Relaxed structures from a DFT study of gaseous WCl3(OH); name: trichloro(hydroxo)tungsten

They can include metastable forms and fragments. An ion may have rearranged or come apart. Learned potentials proposed many of the starting structures.

The neutral form of WCl3(OH) (3 Cl, 1 H, 1 O and 1 W atoms, triplet), relaxed in ωB97X-D3(BJ):
6
pbc="F F F"
W -0.206 0.334 -0.028
Cl -1.375 -1.36 0.918
Cl -1.398 0.868 -1.871
Cl -0.155 1.918 1.581
O 1.466 -0.42 -0.401
H 1.668 -1.341 -0.2

The cation of WCl3(OH) (3 Cl, 1 H, 1 O and 1 W atoms, charge +1, doublet), relaxed in ωB97X-D3(BJ):
6
pbc="F F F"
W -0.203 0.259 0.079
Cl -1.802 -0.427 1.402
Cl -0.921 1.211 -1.754
Cl 0.779 1.867 1.186
O 0.64 -1.24 -0.465
H 1.508 -1.67 -0.449

The anion of WCl3(OH) (3 Cl, 1 H, 1 O and 1 W atoms, charge -1, quartet), relaxed in ωB97X-D3(BJ):
6
pbc="F F F"
W -0.246 0.326 0.131
Cl -1.091 -1.947 0.08
Cl -1.827 1.108 -1.421
Cl 0.245 2.456 1.047
O 1.489 -0.49 0.082
H 1.431 -1.454 0.081
